Relaxed structures: R-3m TlErS2(0001) on R-3c Al2O3(0001)

4 cells of TlErS2(0001) on 3 of Al2O3(0001), with [11-20] along [10-10]; the film is strained by +4.2% and +4.2% in the plane and −3.2% along its normal. The learned potential PET-MAD placed the film on the substrate, for up to three pairs of terminations. DFT then relaxed up to 6 Å on each side of the interface, with the rest of the substrate held and the rest of the film rigid, and the same atoms of each slab alone.

The interface (48 Al, 12 Er, 72 O, 24 S and 12 Tl atoms), relaxed in r2SCAN+rVV10:
168
Lattice="0 8.2256 0 -7.1236 -4.1128 0 0 0 53.76" pbc="T T F"
Al -2.374 -1.37 7.246
Al -4.748 2.742 7.246
Al 0.001 2.742 7.246
O -6.32 -2.845 7.438
O -4.053 -1.332 7.438
O -6.249 0.062 7.438
O -1.5 0.062 7.438
O -3.945 1.268 7.438
O -6.427 2.781 7.438
O -1.678 2.781 7.438
O -3.874 4.175 7.438
O -1.571 5.381 7.438
Al -2.374 1.37 8.321
Al -4.749 5.483 8.321
Al 0 5.483 8.321
Al -4.749 0 8.584
Al 0 0 8.584
Al -2.374 4.112 8.584
O -5.489 -1.463 9.585
O -3.112 0.089 9.585
O -5.646 1.371 9.586
O -0.896 1.371 9.586
O -3.115 2.649 9.585
O -5.486 4.202 9.585
O -0.737 4.202 9.585
O -3.271 5.484 9.586
O -0.74 6.762 9.585
Al -4.749 2.741 10.46
Al 0 2.741 10.46
Al -2.374 6.854 10.46
Al -4.749 -2.742 10.917
Al -2.375 1.371 10.917
Al 0 5.484 10.917
O -6.396 -2.631 11.762
O -3.829 -1.371 11.762
O -6.396 -0.111 11.762
O -1.647 -0.111 11.762
O -4.022 1.482 11.762
O -6.203 2.742 11.762
O -1.454 2.742 11.762
O -4.022 4.001 11.762
O -1.647 5.595 11.762
Al -4.749 0 12.6
Al 0 0 12.6
Al -2.374 4.113 12.6
Al -2.374 -1.371 13.083
Al -4.749 2.742 13.083
Al 0 2.742 13.083
O -5.476 -1.259 13.921
O -3.295 0 13.921
O -5.476 1.26 13.921
O -0.727 1.259 13.921
O -3.102 2.853 13.921
O -5.669 4.113 13.921
O -0.92 4.113 13.921
O -3.102 5.372 13.921
O -0.727 6.966 13.921
Al -4.749 -2.742 14.759
Al -2.374 1.371 14.759
Al 0 5.484 14.759
Al -4.749 0 15.242
Al 0 0 15.242
Al -2.374 4.113 15.242
O -6.203 -2.742 16.08
O -4.022 -1.482 16.08
O -6.396 0.111 16.08
O -1.647 0.111 16.08
O -3.829 1.371 16.08
O -6.396 2.63 16.08
O -1.647 2.631 16.08
O -4.022 4.224 16.08
O -1.454 5.484 16.08
Al -2.374 -1.371 16.918
Al -4.749 2.742 16.918
Al 0 2.742 16.918
Al -4.749 -2.742 17.4
Al -2.374 1.371 17.4
Al 0 5.484 17.4
O -5.669 -1.371 18.238
O -3.102 -0.111 18.238
O -5.476 1.482 18.238
O -0.727 1.482 18.238
O -3.295 2.742 18.238
O -5.476 4.001 18.238
O -0.727 4.001 18.238
O -3.102 5.595 18.238
O -0.92 6.855 18.238
Al -7.122 -4.108 19.083
Al -4.752 0 19.083
Al -2.372 4.108 19.087
Al -2.373 -1.37 19.537
Al -4.749 2.742 19.534
Al -7.121 -1.37 19.555
O -6.385 -2.848 20.4
O -4.003 -1.274 20.415
O -6.213 0.011 20.399
O -1.476 -0.005 20.426
O -4.008 1.293 20.426
O -6.382 2.827 20.428
O -1.64 2.843 20.406
O -3.859 4.107 20.426
O -1.636 5.397 20.426
Al -4.758 -2.737 21.413
Al -7.119 1.357 21.413
Al -2.359 1.382 21.426
Al -7.12 -4.102 21.679
Al -4.755 0.003 21.677
Al -2.357 4.111 21.691
O -5.458 -1.409 22.522
O -3.186 0.113 22.562
O -5.623 1.315 22.573
O -0.857 1.319 22.553
O -3.044 2.706 22.573
O -5.558 4.214 22.578
O -0.785 4.209 22.56
O -3.252 5.415 22.561
O -0.705 6.82 22.581
Al -2.396 -1.367 22.698
Al -4.722 2.747 22.658
Al -7.116 -1.372 22.922
Tl -6.727 2.605 25.27
Tl -6.577 -1.492 25.627
S -5.402 0.544 27.241
S -5.405 4.753 27.237
S -1.732 2.648 27.324
S -1.745 6.761 27.302
Er -4.128 2.645 28.625
Er -4.13 -1.464 28.656
Er -0.612 0.587 28.712
Er -0.611 4.709 28.712
S -6.495 -1.464 30.116
S -3.008 0.607 30.067
S -6.474 2.65 30.079
S -3.009 4.689 30.065
Tl -5.318 0.602 32.288
Tl -1.756 2.659 32.288
Tl -5.318 4.715 32.288
Tl -1.756 6.771 32.288
S -4.132 -1.455 34.5
S -0.571 0.601 34.5
S -4.132 2.657 34.5
S -0.571 4.714 34.5
Er -6.506 -1.455 35.904
Er -2.944 0.601 35.904
Er -6.506 2.658 35.904
Er -2.944 4.714 35.904
S -5.319 0.601 37.307
S -1.758 2.657 37.307
S -5.319 4.714 37.307
S -1.758 6.77 37.307
Tl -4.131 -1.454 39.518
Tl -0.569 0.602 39.518
Tl -4.131 2.659 39.518
Tl -0.569 4.715 39.518
S -6.556 -1.454 41.703
S -2.896 0.602 41.738
S -6.556 2.659 41.703
S -2.896 4.715 41.738
Er -5.298 0.601 43.112
Er -5.298 4.713 43.112
Er -1.777 2.655 43.221
Er -1.777 6.767 43.221
S -4.184 -1.453 44.565
S -0.499 0.6 44.647
S -4.184 2.659 44.565
S -0.499 4.713 44.647
Tl -6.367 -1.453 46.498
Tl -6.367 2.66 46.498

The strained slab of R-3m TlErS2(0001) alone (12 Er, 24 S and 12 Tl atoms), relaxed in r2SCAN+rVV10:
48
Lattice="0 8.2256 0 -7.1236 -4.1128 0 0 0 34.56" pbc="T T F"
Tl -6.491 -1.415 6.791
Tl -6.491 2.697 6.791
S -5.243 0.641 8.6
S -5.243 4.754 8.6
S -1.567 2.698 8.68
S -1.567 6.811 8.68
Er -3.972 -1.416 10.004
Er -3.971 2.697 10.004
Er -0.445 0.641 10.082
Er -0.445 4.754 10.082
S -2.848 0.64 11.431
S -2.848 4.752 11.431
S -6.323 -1.416 11.469
S -6.323 2.697 11.469
Tl -5.176 0.641 13.662
Tl -1.614 2.697 13.662
Tl -5.176 4.753 13.662
Tl -1.614 6.81 13.662
S -3.99 -1.417 15.874
S -0.428 0.639 15.874
S -3.99 2.696 15.874
S -0.428 4.752 15.874
Er -6.363 -1.417 17.278
Er -2.802 0.639 17.278
Er -6.363 2.696 17.278
Er -2.802 4.752 17.278
S -5.176 0.639 18.682
S -1.615 2.695 18.682
S -5.176 4.752 18.682
S -1.615 6.808 18.682
Tl -3.988 -1.416 20.892
Tl -0.426 0.641 20.892
Tl -3.988 2.697 20.892
Tl -0.426 4.753 20.892
S -6.413 -1.416 23.077
S -2.753 0.641 23.112
S -6.413 2.697 23.077
S -2.753 4.753 23.112
Er -5.156 0.639 24.486
Er -5.156 4.752 24.486
Er -1.634 2.693 24.595
Er -1.634 6.806 24.595
S -4.042 -1.415 25.939
S -4.042 2.698 25.939
S -0.356 0.638 26.021
S -0.356 4.751 26.021
Tl -6.225 -1.415 27.872
Tl -6.225 2.698 27.872
